Relaxed structures: P42/mnm RuO2(100) on C2/m BaBiO3(111)

4 cells of RuO2(100) on 1 of BaBiO3(111), with [001] along [1-10]; the film is strained by −1.4% and −2.5% in the plane and +2.3% along its normal. The learned potential PET-MAD placed the film on the substrate, for up to three pairs of terminations. DFT then relaxed up to 6 Å on each side of the interface, with the rest of the substrate held and the rest of the film rigid, and the same atoms of each slab alone.

The strained slab of P42/mnm RuO2(100) alone (48 O and 24 Ru atoms), relaxed in r2SCAN+rVV10:
72
Lattice="6.1297 0 0 0.0374 8.7178 0 0 0 26.88" pbc="T T F"
O 2.891 1.335 6.735
O 5.956 1.335 6.735
O 2.91 5.694 6.735
O 5.975 5.694 6.735
Ru 1.358 0.796 7.701
Ru 4.423 0.796 7.701
Ru 1.377 5.155 7.701
Ru 4.442 5.155 7.701
O 2.907 4.18 8.553
O 5.972 4.18 8.553
O 2.925 8.539 8.553
O 5.99 8.539 8.553
O 1.366 2.023 9.127
O 4.431 2.023 9.127
O 1.385 6.382 9.127
O 4.45 6.382 9.127
Ru 2.9 2.897 10.001
Ru 5.965 2.897 10.001
Ru 2.919 7.255 10.001
Ru 5.984 7.255 10.001
O 1.369 3.775 10.884
O 4.434 3.775 10.884
O 1.387 8.134 10.884
O 4.452 8.134 10.884
O 2.892 1.596 11.412
O 5.957 1.596 11.412
O 2.91 5.955 11.412
O 5.975 5.955 11.412
Ru 1.358 0.747 12.303
Ru 4.423 0.747 12.303
Ru 1.377 5.106 12.303
Ru 4.442 5.106 12.303
O 2.908 4.272 13.227
O 5.973 4.272 13.227
O 2.927 8.631 13.227
O 5.992 8.631 13.227
O 1.367 2.098 13.646
O 4.432 2.098 13.646
O 1.386 6.457 13.646
O 4.45 6.457 13.646
Ru 2.9 2.895 14.582
Ru 5.965 2.895 14.582
Ru 2.918 7.254 14.582
Ru 5.983 7.254 14.582
O 1.369 3.739 15.471
O 4.434 3.739 15.471
O 1.388 8.098 15.471
O 4.453 8.098 15.471
O 2.893 1.561 15.987
O 5.958 1.561 15.987
O 2.912 5.92 15.987
O 5.977 5.92 15.987
Ru 1.36 0.698 16.882
Ru 4.425 0.698 16.882
Ru 1.378 5.057 16.882
Ru 4.443 5.057 16.882
O 2.909 4.189 17.762
O 5.974 4.189 17.762
O 2.928 8.548 17.762
O 5.993 8.548 17.762
O 1.367 1.988 18.327
O 4.432 1.988 18.327
O 1.386 6.347 18.327
O 4.451 6.347 18.327
Ru 2.9 2.957 19.181
Ru 5.965 2.957 19.181
Ru 2.919 7.316 19.181
Ru 5.984 7.316 19.181
O 1.365 3.538 20.119
O 4.43 3.538 20.119
O 1.384 7.897 20.119
O 4.449 7.897 20.119

The interface (16 Ba, 16 Bi, 96 O and 24 Ru atoms), relaxed in r2SCAN+rVV10:
152
Lattice="6.1297 0 0 0.0374 8.7178 0 0 0 51.2" pbc="T T F"
O 1.384 8.537 6.535
O 5.198 4.206 6.589
Bi 3.339 4.167 7.422
Ba 0.077 1.999 7.493
O 3.271 1.897 7.623
Ba 0.174 6.297 7.581
Bi 3.009 8.537 7.729
O 3.076 6.429 7.785
O 4.96 8.492 8.52
O 1.153 3.945 8.989
O 4.202 4.19 9.412
O 1.972 8.65 9.509
O 0.086 6.284 10.418
Ba 2.96 2.105 10.644
Bi 6.025 4.185 10.606
Ba 2.962 6.267 10.637
Bi 6.055 8.528 10.632
O 5.798 2.1 10.851
O 1.617 4.171 11.854
O 4.225 8.228 11.995
O 4.783 4.508 12.32
O 1.262 8.565 12.461
O 3.197 1.941 13.438
Ba 6.014 1.996 13.67
Bi 2.973 4.204 13.696
Ba 6.062 6.412 13.722
Bi 2.992 8.563 13.696
O 2.749 6.466 13.953
O 4.723 8.56 14.931
O 1.164 3.9 15.072
O 1.721 0.18 15.397
O 4.33 4.237 15.538
O 0.173 6.331 16.516
Ba 2.99 6.386 16.747
Ba 3.001 2.084 16.799
Bi 6.06 4.235 16.773
Bi 6.079 8.594 16.773
O 5.818 2.139 17.031
O 1.661 4.233 18.008
O 4.269 8.29 18.149
O 4.827 4.57 18.475
O 1.306 8.627 18.616
O 3.241 2.003 19.593
Ba 6.058 2.058 19.825
Bi 3.017 4.266 19.851
Ba 6.106 6.474 19.877
Bi 3.036 8.625 19.851
O 2.793 6.528 20.108
O 4.767 8.622 21.085
O 1.208 3.962 21.227
O 1.765 0.242 21.552
O 4.374 4.299 21.693
O 0.217 6.393 22.671
Bi 6.104 4.297 22.928
Ba 3.034 6.447 22.902
Bi 6.123 8.656 22.928
Ba 3.045 2.146 22.954
O 5.862 2.201 23.185
O 1.705 4.295 24.163
O 4.314 8.351 24.304
O 4.871 4.632 24.629
O 1.35 8.689 24.77
O 3.311 2.025 25.828
Ba 6.128 2.107 26.018
Bi 3.071 4.345 25.998
Ba 0.033 6.527 26.01
Bi 3.077 8.657 25.987
O 2.835 6.558 26.093
O 1.303 4.058 27.437
O 4.772 8.478 27.377
O 1.79 0.2 27.679
O 4.295 4.506 27.866
O 5.679 2.116 28.648
O 0.328 6.482 28.622
Ba 3.041 2.213 28.928
Ba 3.018 6.605 28.93
Bi 6.098 4.339 29.056
Bi 6.099 8.706 29.088
O 4.378 8.288 30.491
O 1.627 3.812 30.62
O 6.071 1.367 31.417
O 2.937 1.548 31.425
O 6.029 5.67 31.374
O 3.03 5.869 31.412
Ru 4.481 0.538 32.111
Ru 1.482 4.865 32.114
Ru 1.467 0.703 32.35
Ru 4.5 5.056 32.362
O 6.051 4.012 33.022
O 6.082 8.369 32.999
O 3.022 4.007 33.099
O 2.999 8.363 33.061
O 4.514 1.788 33.665
O 1.454 1.892 33.75
O 1.477 6.155 33.651
O 4.535 6.262 33.742
Ru 3.019 2.736 34.548
Ru 6.029 2.75 34.53
Ru 2.976 7.102 34.541
Ru 6.097 7.119 34.515
O 1.457 3.626 35.419
O 4.527 3.646 35.414
O 1.471 8.014 35.405
O 4.539 7.994 35.407
O 6.072 5.816 35.944
O 2.987 1.447 35.957
O 6.038 1.45 35.952
O 2.992 5.811 35.954
Ru 1.446 0.605 36.84
Ru 4.512 0.584 36.828
Ru 1.465 4.948 36.826
Ru 4.532 4.967 36.837
O 2.997 4.123 37.761
O 6.062 4.123 37.761
O 3.015 8.482 37.761
O 6.08 8.482 37.761
O 1.456 1.949 38.18
O 4.52 1.949 38.18
O 1.474 6.308 38.18
O 4.539 6.308 38.18
Ru 2.988 2.747 39.116
Ru 6.053 2.747 39.116
Ru 3.007 7.105 39.116
Ru 6.072 7.105 39.116
O 1.458 3.59 40.005
O 4.523 3.59 40.005
O 1.477 7.949 40.005
O 4.541 7.949 40.005
O 2.982 1.412 40.521
O 6.047 1.412 40.521
O 3.001 5.771 40.521
O 6.066 5.771 40.521
Ru 1.448 0.549 41.415
Ru 4.513 0.549 41.415
Ru 1.467 4.908 41.415
Ru 4.532 4.908 41.415
O 2.998 4.04 42.296
O 6.063 4.04 42.296
O 3.016 8.399 42.296
O 6.081 8.399 42.296
O 1.456 1.839 42.86
O 4.521 1.839 42.86
O 1.475 6.198 42.86
O 4.54 6.198 42.86
Ru 2.989 2.808 43.714
Ru 6.054 2.808 43.714
Ru 3.008 7.167 43.714
Ru 6.073 7.167 43.714
O 1.454 3.389 44.653
O 4.519 3.389 44.653
O 1.473 7.748 44.653
O 4.538 7.748 44.653
